Relaxed surfaces of YSi3 (I4/mmm)

Miller indices refer to the conventional cell with roughly a = 7.2 Å, c = 10.9 Å. A slab's termination, or an adsorbate's site, needn't be the most stable one. Unless it was free, the lattice is the bulk crystal's, which may come from another functional.

A (100) slab with C added as an adsorbate (1 C, 24 Si and 8 Y atoms), relaxed in RPBE with the first 16 atoms held:
33
Lattice="7.2731 0 0 0 10.9306 0 0 0 21.6427" pbc="T T F"
Si 3.637 5.465 6.636
Si 1.285 4.265 6.662
Si 5.989 4.265 6.662
Si 1.285 6.666 6.662
Si 5.989 6.666 6.662
Si 2.43 0 7.524
Si 4.843 0 7.524
Y 3.637 2.797 7.742
Y 3.637 8.133 7.742
Y 0 1.927 7.81
Y 0 9.004 7.81
Si 3.637 5.465 9.087
Si 1.345 4.247 9.252
Si 5.929 4.247 9.252
Si 1.345 6.683 9.252
Si 5.929 6.683 9.252
Si 4.992 1.201 9.917
Si 4.993 9.721 9.925
Si 2.321 1.206 9.984
Si 2.32 9.722 9.983
Si 0.014 10.928 10.047
Y 3.615 3.569 11.335
Y 3.614 7.357 11.341
Y 7.232 2.698 11.366
Y 7.223 8.222 11.371
Si 1.19 5.463 11.59
Si 6.053 5.458 11.601
Si 4.905 1.211 12.515
Si 4.902 9.708 12.525
Si 7.195 10.923 12.529
Si 2.386 1.527 12.767
Si 2.371 9.41 12.755
C 1.598 0.004 13.379

A (100) slab with C added as an adsorbate (1 C, 24 Si and 8 Y atoms), relaxed in RPBE with the first 16 atoms held:
33
Lattice="7.2731 0 0 0 10.9306 0 0 0 21.6427" pbc="T T F"
Si 3.637 5.465 6.636
Si 1.285 4.265 6.662
Si 5.989 4.265 6.662
Si 1.285 6.666 6.662
Si 5.989 6.666 6.662
Si 2.43 0 7.524
Si 4.843 0 7.524
Y 3.637 2.797 7.742
Y 3.637 8.133 7.742
Y 0 1.927 7.81
Y 0 9.004 7.81
Si 3.637 5.465 9.087
Si 1.345 4.247 9.252
Si 5.929 4.247 9.252
Si 1.345 6.683 9.252
Si 5.929 6.683 9.252
Si 2.249 1.211 9.872
Si 5.025 1.21 9.872
Si 2.252 9.714 9.875
Si 5.024 9.714 9.876
Si 0.001 10.927 10.052
Y 3.636 3.43 11.221
Y 3.64 7.494 11.225
Y 0 2.853 11.579
Si 1.638 5.461 11.609
Si 5.64 5.46 11.608
Y 0.002 8.068 11.582
C 0.003 5.459 12.277
Si 2.346 1.189 12.469
Si 4.926 1.194 12.469
Si 2.351 9.727 12.476
Si 4.93 9.732 12.476
Si 0.002 10.925 12.494

A (100) slab (24 Si and 8 Y atoms), relaxed in RPBE with the first 16 atoms held:
32
Lattice="7.2731 0 0 0 10.9306 0 0 0 21.6427" pbc="T T F"
Si 3.637 5.465 6.636
Si 1.285 4.265 6.662
Si 5.989 4.265 6.662
Si 1.285 6.666 6.662
Si 5.989 6.666 6.662
Si 2.43 0 7.524
Si 4.843 0 7.524
Y 3.637 2.797 7.742
Y 3.637 8.133 7.742
Y 0 1.927 7.81
Y 0 9.004 7.81
Si 3.637 5.465 9.087
Si 1.345 4.247 9.252
Si 5.929 4.247 9.252
Si 1.345 6.683 9.252
Si 5.929 6.683 9.252
Si 2.293 1.216 9.897
Si 4.982 1.217 9.889
Si 2.293 9.715 9.897
Si 4.982 9.712 9.89
Si 0.001 -0.001 10.055
Y 3.631 3.534 11.338
Y 3.631 7.394 11.337
Y 0.002 2.669 11.409
Y 0.002 8.26 11.408
Si 1.2 5.466 11.627
Si 6.063 5.465 11.616
Si 2.355 1.199 12.497
Si 4.921 1.201 12.482
Si 2.356 9.727 12.498
Si 4.921 9.726 12.484
Si 7.264 10.929 12.509

A (101) slab with C added as an adsorbate (1 C, 24 Si and 8 Y atoms), relaxed in RPBE with the first 23 atoms held:
33
Lattice="7.2731 0 0 -3.6366 6.5646 0 0 0 26.5041" pbc="T T F"
Si 2.26 0.154 6.472
Si 5.013 0.154 6.472
Si 0 1.319 6.877
Y 0 4.235 7.546
Si 2.279 2.294 7.694
Si 4.994 2.294 7.694
Y 3.637 4.996 7.933
Si 2.385 0.06 8.923
Si 4.888 0.06 8.923
Y 0 1.51 9.99
Si -1.357 4.258 10.176
Si 1.357 4.258 10.176
Y 3.637 2.224 10.566
Si 3.637 5.229 10.932
Si -1.325 6.246 11.586
Si 1.325 6.246 11.586
Si -1.325 2.854 12.418
Si 1.325 2.854 12.418
Si 3.637 3.871 13.072
Y 0 0.312 13.439
Si -1.357 4.842 13.828
Si 1.357 4.842 13.828
Y 3.637 1.026 14.014
Si -1.261 2.486 15.062
Si 1.261 2.486 15.062
Y 3.636 4.402 15.971
Si 1.678 0.353 16.334
Si 5.595 0.353 16.334
C 3.636 0.457 16.493
Y 0 4.697 16.495
Si 3.637 1.928 17.579
Si -1.352 2.466 17.649
Si 1.352 2.466 17.649

A (101) slab with C added as an adsorbate (1 C, 24 Si and 8 Y atoms), relaxed in RPBE with the first 23 atoms held:
33
Lattice="7.2731 0 0 -3.6366 6.5646 0 0 0 26.5041" pbc="T T F"
Si 2.26 0.154 6.472
Si 5.013 0.154 6.472
Si 0 1.319 6.877
Y 0 4.235 7.546
Si 2.279 2.294 7.694
Si 4.994 2.294 7.694
Y 3.637 4.996 7.933
Si 2.385 0.06 8.923
Si 4.888 0.06 8.923
Y 0 1.51 9.99
Si -1.357 4.258 10.176
Si 1.357 4.258 10.176
Y 3.637 2.224 10.566
Si 3.637 5.229 10.932
Si -1.325 6.246 11.586
Si 1.325 6.246 11.586
Si -1.325 2.854 12.418
Si 1.325 2.854 12.418
Si 3.637 3.871 13.072
Y 0 0.312 13.439
Si -1.357 4.842 13.828
Si 1.357 4.842 13.828
Y 3.637 1.026 14.014
Si -1.258 2.522 15.077
Si 1.258 2.522 15.077
Y 3.637 4.327 15.967
Si 1.381 0.416 16.474
Si 5.892 0.416 16.474
Y 0 4.83 16.493
Si 3.637 0.735 17.578
Si 1.745 2.667 17.633
Si 5.528 2.667 17.633
C 3.637 2.576 17.66

A (101) slab (24 Si and 8 Y atoms), relaxed in RPBE with the first 23 atoms held:
32
Lattice="7.2731 0 0 -3.6366 6.5646 0 0 0 26.5041" pbc="T T F"
Si 2.26 0.154 6.472
Si 5.013 0.154 6.472
Si 0 1.319 6.877
Y 0 4.235 7.546
Si 2.279 2.294 7.694
Si 4.994 2.294 7.694
Y 3.637 4.996 7.933
Si 2.385 0.06 8.923
Si 4.888 0.06 8.923
Y 0 1.51 9.99
Si -1.357 4.258 10.176
Si 1.357 4.258 10.176
Y 3.637 2.224 10.566
Si 3.637 5.229 10.932
Si -1.325 6.246 11.586
Si 1.325 6.246 11.586
Si -1.325 2.854 12.418
Si 1.325 2.854 12.418
Si 3.637 3.871 13.072
Y 0 0.312 13.439
Si -1.357 4.842 13.828
Si 1.357 4.842 13.828
Y 3.637 1.026 14.014
Si -1.254 2.47 15.089
Si 1.254 2.47 15.088
Y 3.636 4.109 16.071
Si 1.365 0.241 16.316
Si 5.908 0.242 16.317
Y 0 4.87 16.46
Si 3.636 1.225 17.108
Si 1.367 2.38 17.539
Si 5.902 2.382 17.54

A (101) slab (24 Si and 8 Y atoms), relaxed in r2SCAN:
32
Lattice="7.2126 0 0 -3.6063 6.5205 0 0 0 26.3973" pbc="T T F"
Si 2.17 0.17 7.767
Si 5.042 0.17 7.767
Si 0 1.371 7.982
Y 0 4.225 8.75
Si 2.251 2.28 8.948
Si 4.962 2.28 8.948
Y 3.606 4.96 9.17
Si 2.374 0.066 10.177
Si 4.839 0.066 10.177
Y 0 1.529 11.177
Si -1.356 4.255 11.379
Si 1.356 4.255 11.379
Y 3.606 2.214 11.788
Si 3.606 5.208 12.142
Si -1.316 6.201 12.79
Si 1.316 6.201 12.79
Si -1.316 2.851 13.608
Si 1.316 2.851 13.608
Si 3.606 3.844 14.255
Y 0 0.318 14.609
Si -1.356 4.797 15.018
Si 1.356 4.797 15.018
Y 3.606 1.003 15.22
Si -1.232 2.466 16.22
Si 1.232 2.466 16.22
Y 3.606 4.092 17.227
Si 1.355 0.252 17.449
Si 5.857 0.252 17.449
Y 0 4.827 17.648
Si 3.606 1.161 18.415
Si 1.436 2.362 18.631
Si 5.777 2.362 18.631

A (114) slab (60 Si and 20 Y atoms), relaxed in r2SCAN:
80
Lattice="10.2001 0 0 5.1 11.5566 0 0 0 28.1715" pbc="T T F"
Si 5.1 8.733 8.39
Si 10.2 10.573 8.357
Si 8.39 5.704 8.84
Si 12.011 5.704 8.84
Y 5.1 1.791 8.911
Si 2.03 1.994 9.311
Si 8.17 1.994 9.311
Y 7.444 10.616 9.336
Y 12.956 10.616 9.336
Si 7.031 7.685 9.358
Si 13.369 7.685 9.358
Si 3.44 4.187 9.632
Si 6.76 4.187 9.632
Y 10.2 8.019 9.702
Si 5.1 6.095 9.942
Si 10.2 0.714 10.187
Si 10.2 5.04 10.358
Si 10.2 10.834 10.763
Si 3.336 1.153 11.234
Si 6.865 1.153 11.234
Si 1.831 3.216 11.351
Si 8.369 3.216 11.351
Y 5.1 8.77 11.444
Y 7.592 6.057 11.782
Y 12.808 6.057 11.782
Si 8.251 9.071 11.765
Si 12.149 9.071 11.765
Y 5.1 3.422 12.13
Si 6.705 11.166 12.123
Si 13.695 11.166 12.123
Si 10.2 1.57 12.4
Si 10.2 7.351 12.615
Si 5.1 0.268 13.015
Si 5.1 6.2 13.44
Y 10.2 4.295 13.493
Si 6.776 8.127 13.7
Si 13.624 8.127 13.7
Si 8.338 10.232 13.874
Si 12.063 10.232 13.874
Y 2.523 1.58 14.086
Y 7.677 1.58 14.086
Si 3.237 4.484 14.297
Si 6.963 4.484 14.297
Si 8.524 6.589 14.471
Si 11.877 6.589 14.471
Si 10.2 8.516 14.732
Y 5.1 10.421 14.679
Si 5.1 2.891 15.156
Si 5.1 7.365 15.557
Si 10.2 1.59 15.772
Si 1.605 3.55 16.048
Si 8.595 3.55 16.048
Y 10.2 11.294 16.042
Si 3.151 5.645 16.406
Si 7.049 5.645 16.406
Y 7.708 8.659 16.39
Y 12.692 8.659 16.39
Y 10.2 5.946 16.727
Si 6.931 11.5 16.821
Si 13.469 11.5 16.821
Si 3.336 2.007 16.938
Si 6.865 2.007 16.938
Si 5.1 3.882 17.408
Si 5.1 9.677 17.814
Si 10.2 2.445 17.984
Si 10.2 8.621 18.23
Y 5.1 6.697 18.47
Si 8.54 10.529 18.539
Si 11.86 10.529 18.539
Y 2.344 4.1 18.835
Y 7.856 4.1 18.835
Si 8.269 7.031 18.814
Si 12.131 7.031 18.814
Si 2.03 1.166 18.86
Si 8.17 1.166 18.86
Y 5.1 1.368 19.26
Si 6.911 9.012 19.332
Si 13.49 9.012 19.332
Si 5.1 4.143 19.814
Si 10.2 5.983 19.782

A (314) slab (72 Si and 24 Y atoms), relaxed in r2SCAN:
96
Lattice="7.4513 0 0 -0.4699 21.7134 0 0 0 27.7628" pbc="T T F"
Si 5.997 18.909 7.633
Si 0.808 20.811 7.964
Y 6.189 0.386 8.427
Si 4.79 16.766 8.47
Si 3.328 0.288 8.572
Y 3.295 19.239 8.721
Si 1.306 1.582 8.874
Si 0.475 18.494 9.005
Si 4.881 14.389 9.159
Si 2.743 13.249 9.483
Si 6.621 3.314 9.746
Si 6.608 16.09 9.947
Si 1.359 4.375 10.018
Si 5.932 19.61 10.003
Si 1.249 10.526 10.065
Y 2.162 16.168 10.061
Y 3.771 2.498 10.309
Y -0.172 13.218 10.405
Si 4.716 17.613 10.771
Si 4.475 12.323 10.865
Y 0.828 21.15 10.896
Si 3.835 21.227 10.889
Si 6.304 1.201 11.227
Si 6.465 7.061 11.206
Si 0.957 2.393 11.289
Si 3.227 10.096 11.334
Si 5.396 4.668 11.562
Si 1.158 8.514 11.576
Si 2.618 18.92 11.573
Si 1.035 6.013 11.838
Y 6.156 9.998 11.781
Si 2.395 13.544 11.844
Y 3.74 7.259 12.15
Y -0.278 18.065 12.245
Si 1.29 11.364 12.355
Y 4.849 15.126 12.365
Si 5.596 20.678 12.544
Si 0.441 15.096 12.595
Si 3.118 0.805 12.815
Si 2.358 16.792 12.949
Si 5.153 2.428 13.008
Si 4.341 18.489 13.164
Y 2.632 3.941 13.274
Si 6.963 4.113 13.314
Si 6.609 12.762 13.322
Si 6.329 7.555 13.582
Si 1.301 20.246 13.621
Y 0.213 1.17 13.861
Y 3.747 11.932 13.902
Si 2.189 14.568 14.142
Si 5.083 5.546 14.181
Si 4.803 0.339 14.441
Si 4.449 8.988 14.449
Y 1.329 9.16 14.488
Si 6.601 16.325 14.599
Si 6.259 10.673 14.754
Si 1.133 18.023 14.814
Si 0.842 12.297 14.948
Si 5.346 14.137 15.219
Si 3.05 19.718 15.168
Si 2.671 1.738 15.408
Y 6.093 19.689 15.398
Y 3.769 16.75 15.518
Y 0.22 5.843 15.613
Si 2.925 7.089 15.925
Si 1.096 21.271 15.919
Y 5.256 3.103 15.981
Si 2.803 4.587 16.187
Si 6.016 8.434 16.2
Si 0.873 15.895 16.19
Si 0.734 3.006 16.429
Si 3.003 10.708 16.474
Si 5.108 11.901 16.536
Si 4.947 6.04 16.557
Si 6.937 0.778 16.898
Si 7.107 13.588 16.874
Y 2.663 13.665 16.866
Si 6.226 17.202 16.992
Y 3.662 21.597 17.358
Y 0.189 10.603 17.453
Si 2.711 2.576 17.698
Si 2.601 8.726 17.745
Y 1.329 18.646 17.701
Si 5.01 15.205 17.759
Si 4.334 18.724 17.816
Si 4.791 9.787 18.017
Si 0.748 21.565 18.279
Si 6.061 20.426 18.603
Si 3.016 16.321 18.758
Si 2.655 11.52 18.888
Y 0.196 15.575 19.042
Si 0.633 12.814 19.191
Y 5.223 12.716 19.336
Si 6.153 18.049 19.293
Si 2.682 14.004 19.798
Si 4.945 15.906 20.13

A (323) slab (72 Si and 24 Y atoms), relaxed in r2SCAN:
96
Lattice="12.6319 0 0 -2.6135 12.7765 0 0 0 25.7577" pbc="T T F"
Si 9.886 11.487 7.652
Si 0.054 4.168 7.824
Si 9.023 5.87 7.797
Si 1.801 0.201 8.045
Si 7.355 11.995 8.12
Y 10.326 8.54 8.16
Y 11.708 1.462 8.61
Si 10.024 3.855 8.714
Y 2.594 5.536 8.683
Si -0.24 6.468 8.749
Si 1.662 2.645 8.793
Si 4.9 7.52 8.865
Y 1.636 11.33 8.977
Si 5.337 1.35 9.2
Si 7.585 4.441 9.275
Si 8.125 10.067 9.287
Si 2.615 8.475 9.384
Si 4.594 11.375 9.443
Si 3.9 3.163 9.627
Y 8.318 1.425 9.653
Si 5.338 5.244 9.721
Si 10.256 6.041 9.885
Si -0.022 9.038 9.899
Y 7.576 7.22 10.196
Si 3.042 0.865 10.361
Si 5.683 9.443 10.393
Y -1.795 11.417 10.492
Si 7.962 12.235 10.469
Y -0.191 4.332 10.816
Si 1.065 7.11 10.826
Si 6.102 3.023 10.975
Si 0.724 1.514 11.056
Si 10.377 8.522 11.11
Si 3.264 10.038 11.135
Si 2.724 4.578 11.378
Si 10.728 1.938 11.524
Si 5.809 11.881 11.564
Y 4.008 7.236 11.739
Si 0.798 10.581 11.761
Y 5.647 0.071 11.976
Y 8.982 4.309 11.968
Si 6.215 5.385 12.245
Si 3.879 2.586 12.271
Si -1.233 6.73 12.287
Y 8.056 10.034 12.454
Si 11.848 0.166 12.64
Si 8.478 1.388 12.677
Si 1.401 3.055 12.887
Si 8.894 7.194 12.871
Si 1.817 8.861 13.08
Si -1.553 10.084 13.118
Y 2.239 0.215 13.304
Si 11.529 3.519 13.471
Si 4.081 4.864 13.513
Si 6.417 7.664 13.486
Y 1.314 5.94 13.789
Y 4.648 10.178 13.782
Y 6.288 3.014 14.018
Si 6.884 12.445 13.996
Si -0.432 8.311 14.234
Si 1.874 11.145 14.193
Si 7.572 5.671 14.38
Si 7.031 0.212 14.623
Si -0.082 1.728 14.648
Si 9.571 8.735 14.702
Si 4.193 7.226 14.783
Si 9.231 3.139 14.931
Y 10.486 5.917 14.942
Si -0.28 10.79 15.289
Y 9.477 11.609 15.265
Si 4.613 0.806 15.364
Si 7.253 9.384 15.396
Y 2.72 3.029 15.562
Si 10.317 1.212 15.859
Si 0.039 4.209 15.873
Si 4.957 5.005 16.037
Si 6.396 7.086 16.131
Y 1.978 8.825 16.104
Si 3.088 11.651 16.314
Si 7.68 1.774 16.374
Si 2.17 0.182 16.471
Si 2.711 5.808 16.483
Si 4.959 8.899 16.558
Y 6.046 11.695 16.781
Si 5.396 2.729 16.893
Si 10.535 3.782 17.009
Si 0.272 6.394 17.043
Si 8.634 7.605 16.964
Y 7.701 4.713 17.075
Y -1.413 8.787 17.148
Y -0.031 1.71 17.598
Si 0.327 11.031 17.637
Si 8.495 10.048 17.713
Si 10.242 6.082 17.934
Si 1.273 4.379 17.96
Si -2.204 11.539 18.106

A (314) slab (72 Si and 24 Y atoms), relaxed in r2SCAN:
96
Lattice="7.4513 0 0 -0.4699 21.7134 0 0 0 28.2029" pbc="T T F"
Si 1.11 0.769 7.999
Si 0.832 20.243 8.685
Si 6.066 18.955 8.854
Si 2.529 9.335 9.21
Si 3.1 0.394 9.333
Si 2.395 4.169 9.431
Y 6.059 0.374 9.498
Si 4.748 16.709 9.552
Y -0.113 8.371 9.844
Y 3.264 19.235 9.848
Si 1.291 2.1 9.97
Si 0.43 5.482 10.081
Y 4.853 5.623 10.189
Si 0.438 18.359 10.307
Si 4.471 8.68 10.45
Si 4.754 14.374 10.407
Si 2.405 7.327 10.616
Si 2.579 13.08 10.572
Si 6.563 3.344 10.834
Si 1.407 10.702 10.983
Si 6.578 16.082 11.026
Y 2.148 16.065 11.174
Si 5.907 19.627 11.183
Y 3.738 2.421 11.527
Y -0.245 13.242 11.511
Si 2.136 5.018 11.729
Y 0.863 21.273 11.696
Si 4.701 17.555 11.832
Si 4.421 12.399 11.993
Si 3.906 21.159 12.004
Si 6.327 1.145 12.31
Si 6.592 6.88 12.274
Si 0.838 2.749 12.395
Si 1.221 8.477 12.471
Si 3.1 10.134 12.624
Si 2.605 18.924 12.681
Y 6.134 10.011 12.79
Si 5.38 4.597 12.852
Si 2.375 13.597 12.926
Y 3.748 7.223 13.24
Y -0.284 18.072 13.342
Si 1.192 11.516 13.534
Y 4.81 15.165 13.605
Si 5.62 20.659 13.623
Si 0.404 15.13 13.73
Si 0.887 6.379 13.82
Si 3.131 0.743 13.911
Si 5.122 2.375 14.128
Si 2.33 16.791 14.075
Si 4.32 18.423 14.292
Si 6.564 12.787 14.383
Si 7.047 4.036 14.473
Y 2.642 4.002 14.598
Si 1.361 20.221 14.58
Si 6.259 7.65 14.669
Y 0.284 1.094 14.861
Y 3.703 11.943 14.963
Si 5.076 5.569 15.277
Y 1.317 9.155 15.413
Si 2.071 14.569 15.351
Si 4.846 0.242 15.522
Si 4.352 9.032 15.579
Si 6.23 10.69 15.732
Si 6.613 16.417 15.808
Si 0.859 12.286 15.929
Si 1.125 18.022 15.893
Si 3.03 6.767 16.209
Si 3.076 19.721 16.199
Si 2.751 1.612 16.371
Si 5.315 14.149 16.474
Y 6.118 19.607 16.507
Y 0.245 5.925 16.692
Y 3.713 16.746 16.676
Y 5.304 3.101 17.029
Si 1.074 21.253 17.02
Si 0.873 3.085 17.177
Si 6.045 8.465 17.22
Si 0.888 15.822 17.368
Si 4.872 6.087 17.631
Si 5.046 11.84 17.586
Si 2.698 4.792 17.796
Si 2.98 10.487 17.753
Si 7.013 0.808 17.896
Y 2.598 13.544 18.014
Si 7.021 13.684 18.122
Si 6.161 17.067 18.233
Y 0.113 10.795 18.359
Y 3.718 21.645 18.355
Si 2.703 2.457 18.651
Y 1.392 18.793 18.705
Si 5.057 14.998 18.771
Si 4.351 18.772 18.87
Si 4.922 9.831 18.993
Si 1.385 0.212 19.349
Si 6.15 20.637 19.517
Si 6.341 18.398 20.204

A (312) slab (60 Si and 20 Y atoms), relaxed in r2SCAN:
80
Lattice="7.4513 0 0 0.9398 18.0347 0 0 0 25.8733" pbc="T T F"
Si 3.221 17.821 7.682
Y 8.104 16.542 7.792
Si 3.306 15.331 7.893
Si 5.091 3.477 8.063
Si 1.717 9.927 8.366
Y 1.878 12.923 8.527
Si 4.708 13.215 8.543
Si 6.468 1.296 8.623
Si 5.172 16.699 8.673
Si 6.96 4.73 8.817
Si 6.702 14.299 9.043
Si 2.883 7.924 9.083
Y 2.534 4.916 9.162
Si 0.834 2.585 9.549
Si 7.149 9.349 9.628
Si 1.101 0.004 9.827
Y 3.676 1.478 9.757
Y 4.306 10.452 9.793
Si 6.811 11.935 9.788
Si 2.127 15.48 10.14
Si 5.18 4.045 10.411
Y 5.421 7.038 10.499
Si 0.972 7.232 10.523
Si 1.353 10.73 10.697
Si 3.599 13.226 10.868
Si 3.953 16.783 10.96
Si 6.371 1.941 11.075
Y 6.992 16.976 11.129
Si 2.704 8.524 11.54
Si 2.835 6.06 11.846
Si 5.319 14.582 11.826
Si 3.075 3.458 11.945
Y 0.241 4.53 11.886
Si 5.625 12.073 11.94
Y 0.751 13.521 11.922
Si 5.796 9.484 12.228
Si 2.036 16.079 12.582
Y 1.291 1.051 12.681
Si 4.369 1.267 12.665
Si 4.79 4.796 12.921
Si 7.092 7.288 12.952
Si 7.513 10.817 13.208
Y 3.14 11.033 13.192
Si 3.335 14.039 13.291
Si 6.086 2.599 13.645
Si 6.257 0.011 13.933
Si 1.356 8.625 13.928
Si 1.595 6.024 14.027
Y 4.19 7.554 13.988
Si 7.503 15.536 14.047
Y 4.62 16.597 13.951
Si 1.726 3.56 14.333
Y 5.83 13.142 14.744
Si 5.511 10.143 14.799
Si 1.417 13.335 14.913
Si 1.771 16.893 15.005
Si 3.077 1.354 15.177
Si 3.458 4.852 15.35
Y 6.461 5.046 15.374
Si 6.702 8.038 15.462
Si 3.243 14.638 15.733
Si 3.329 12.08 16.046
Si 5.071 0.149 16.085
Y 0.125 1.632 16.081
Y 0.754 10.605 16.117
Si 4.733 2.735 16.245
Si 3.597 9.498 16.325
Y 1.896 7.167 16.711
Si 1.547 4.16 16.79
Si 6.119 15.819 16.831
Si 4.922 7.354 17.056
Si 5.414 10.788 17.25
Si 7.65 13.419 17.2
Si 8.114 16.904 17.331
Y 3.492 17.195 17.346
Si 2.713 2.157 17.507
Si 6.79 8.607 17.81
Si 2.064 14.787 17.981
Y 4.718 13.576 18.081
Si 2.149 12.297 18.191

A (213) slab (60 Si and 20 Y atoms), relaxed in r2SCAN:
80
Lattice="7.4513 0 0 3.4907 15.7455 0 0 0 28.102" pbc="T T F"
Si 9.971 12.701 7.65
Si 4.78 14.7 7.805
Y 6.184 0.241 8.141
Si 3.32 0.195 8.243
Si 1.303 1.481 8.429
Si 8.718 10.68 8.685
Y 7.244 13.188 8.711
Si 6.613 3.272 9.119
Si 1.354 4.286 9.111
Si 4.437 12.428 9.081
Y 3.763 2.536 9.845
Si 9.912 13.677 9.935
Si 8.659 8.578 10.043
Si 6.52 7.194 10.166
Si 3.156 10.208 10.192
Y 6.151 10.227 10.351
Si 7.828 15.391 10.64
Si 8.567 6.132 10.674
Y 4.819 15.355 10.685
Si 6.331 1.348 10.826
Si 0.97 2.622 10.793
Si 5.401 4.844 10.809
Si 8.685 11.77 10.874
Y 3.752 7.435 11.041
Si 6.597 13.198 11.589
Y 3.726 12.379 12.303
Si 9.554 14.995 12.343
Si 6.294 7.976 12.445
Si 3.144 1.227 12.52
Si 5.182 2.803 12.477
Si 7.126 4.492 12.477
Y 2.658 4.422 12.701
Y 8.822 9.637 12.868
Si 4.418 9.523 13.035
Si 6.297 11.23 13.197
Si 8.331 12.847 13.197
Si 5.177 5.941 13.252
Y 7.704 1.644 13.44
Si 5.32 14.691 13.41
Si 3.018 7.364 13.983
Si 4.903 0.792 14.119
Y 7.668 6.512 14.662
Si 6.092 9.21 14.692
Si 2.744 2.214 14.85
Si 3.081 11.054 14.905
Si 5.115 12.671 14.905
Si 6.994 14.378 15.067
Y 10.041 14.264 15.234
Y 5.264 3.733 15.401
Si 8.247 3.663 15.625
Si 2.74 5.353 15.625
Si 4.778 6.929 15.582
Si 1.628 0.179 15.657
Si 9.31 8.906 15.759
Y 7.686 11.522 15.799
Si 4.815 10.703 16.513
Y 4.169 0.72 17.061
Si 2.727 12.131 17.228
Si 2.521 3.311 17.293
Si 6.951 5.534 17.309
Si 1.591 6.808 17.276
Si 6.806 2.024 17.428
Y 6.593 8.546 17.417
Si 3.584 8.51 17.462
Y 5.261 13.674 17.751
Si 1.402 0.962 17.936
Si 8.256 13.693 17.91
Si 10.204 15.323 18.059
Si 8.951 10.224 18.167
Y 4.158 5.619 18.257
Si 6.568 3.869 18.991
Si 1.308 4.883 18.983
Si 6.975 11.473 19.021
Y 4.168 10.713 19.391
Si 10.145 13.221 19.417
Si 6.619 6.674 19.673
Si 4.601 7.96 19.859
Y 9.189 7.914 19.961
Si 6.632 9.201 20.297
Si 8.893 11.2 20.452

A (102) slab (60 Si and 20 Y atoms), relaxed in r2SCAN:
80
Lattice="7.2126 0 0 0 18.0591 0 0 0 25.4652" pbc="T T F"
Si 0 4.158 7.741
Y 0 7.075 7.795
Si 2.222 1.041 8.302
Si 4.99 1.041 8.302
Y 3.606 7.559 8.422
Si 1.173 12.052 8.387
Si 6.039 12.052 8.387
Si 1.371 14.583 8.422
Si 5.841 14.583 8.422
Y 3.606 16.491 8.499
Si 1.318 9.485 8.617
Si 5.894 9.485 8.617
Si 2.01 5.195 8.678
Si 5.203 5.195 8.678
Si 0 2.073 8.894
Y 0 17.094 9.076
Si 3.606 10.015 9.801
Y 3.606 13.048 9.802
Si 2.278 2.563 10.124
Si 4.934 2.563 10.124
Si 1.38 7.145 10.301
Si 5.832 7.145 10.301
Si 2.368 0.076 10.58
Si 4.845 0.076 10.58
Si 1.406 10.862 10.579
Si 5.807 10.862 10.579
Y 0 4.472 10.704
Y 0 13.446 10.785
Si 2.155 15.516 10.839
Si 5.058 15.516 10.839
Y 3.606 5.025 11.267
Si 3.606 8.011 11.266
Si 0 16.16 11.922
Y 0 1.129 12.085
Si 1.295 8.682 12.213
Si 5.917 8.682 12.213
Si 2.37 13.469 12.551
Si 4.842 13.469 12.551
Si 1.246 6.149 12.733
Si 5.966 6.149 12.733
Y 3.606 10.644 12.677
Y 3.606 1.654 12.789
Si 2.37 16.888 12.915
Si 4.842 16.888 12.915
Si 1.295 3.616 13.252
Si 5.917 3.616 13.252
Y 0 11.169 13.38
Si 0 14.197 13.543
Si 3.606 4.287 14.199
Y 3.606 7.273 14.198
Si 2.155 14.841 14.627
Si 5.058 14.841 14.627
Y 0 16.911 14.68
Y 0 7.826 14.761
Si 1.406 1.436 14.886
Si 5.807 1.436 14.886
Si 2.368 12.222 14.885
Si 4.845 12.222 14.885
Si 1.38 5.153 15.164
Si 5.832 5.153 15.164
Si 2.278 9.735 15.341
Si 4.934 9.735 15.341
Si 3.606 2.283 15.664
Y 3.606 17.309 15.663
Y 0 13.263 16.389
Si 0 10.225 16.571
Si 1.318 2.813 16.848
Si 5.894 2.813 16.848
Si 2.01 7.103 16.787
Si 5.203 7.103 16.787
Y 3.606 4.739 17.043
Y 3.606 13.866 16.966
Si 1.371 15.775 17.044
Si 5.841 15.775 17.044
Si 1.173 0.246 17.078
Si 6.039 0.246 17.078
Si 2.222 11.257 17.163
Si 4.99 11.257 17.163
Y 0 5.223 17.67
Si 0 8.14 17.725
